Relaxed point defects in Mo3Te3Sb4 (Im-3m)

Each is one defect in a periodic cell, named by the atoms that it adds and removes. Nearby atoms may have rearranged, and its site needn't be the most stable one. Unless it was free, the lattice is the bulk crystal's, which may come from another functional.

One interstitial H atom (HMo12Sb16Te12, net moment 2.9 μB), relaxed in r2SCAN+rVV10 with the lattice free:
41
Lattice="-9.5642 0 0 0 -9.6615 -0.0627 0 0.0623 9.8005" pbc="T T T"
Mo -9.562 -6.348 0.011
Mo -9.562 -3.172 0.18
Mo -4.78 -4.813 1.44
Sb -8.003 -8.07 1.534
Sb -1.557 -8.07 1.534
Sb -7.968 -1.493 1.628
Sb -1.592 -1.493 1.628
Te -4.78 -9.638 2.385
Te -9.562 -4.813 2.432
Sb -6.32 -6.388 3.221
Sb -3.24 -6.388 3.221
Mo -9.562 -9.637 3.318
Sb -6.309 -3.229 3.265
Sb -3.25 -3.229 3.265
Mo -4.78 -8.119 4.839
Te -9.562 -7.265 4.789
Mo -8.052 -4.836 4.752
Mo -1.508 -4.836 4.752
Te -9.562 -2.391 4.87
Mo -4.78 -1.487 4.907
Te -7.169 0.027 4.913
Te -2.391 0.027 4.913
Mo -9.562 -9.611 6.366
Sb -6.326 -6.349 6.41
Sb -3.234 -6.349 6.41
Sb -6.368 -3.234 6.456
Sb -3.192 -3.234 6.456
Te -9.562 -5.013 7.009
Te -4.78 -9.606 7.282
Sb -8.021 -8.018 8.152
Sb -1.539 -8.018 8.152
Mo -4.78 -4.782 8.199
Sb -8.013 -1.487 8.247
Sb -1.547 -1.487 8.247
H -9.562 -3.333 8.328
Mo -6.264 -9.565 9.733
Mo -3.296 -9.565 9.733
Te -4.78 -7.162 9.726
Te -7.217 -4.728 9.737
Te -2.343 -4.728 9.737
Te -4.78 -2.335 9.751
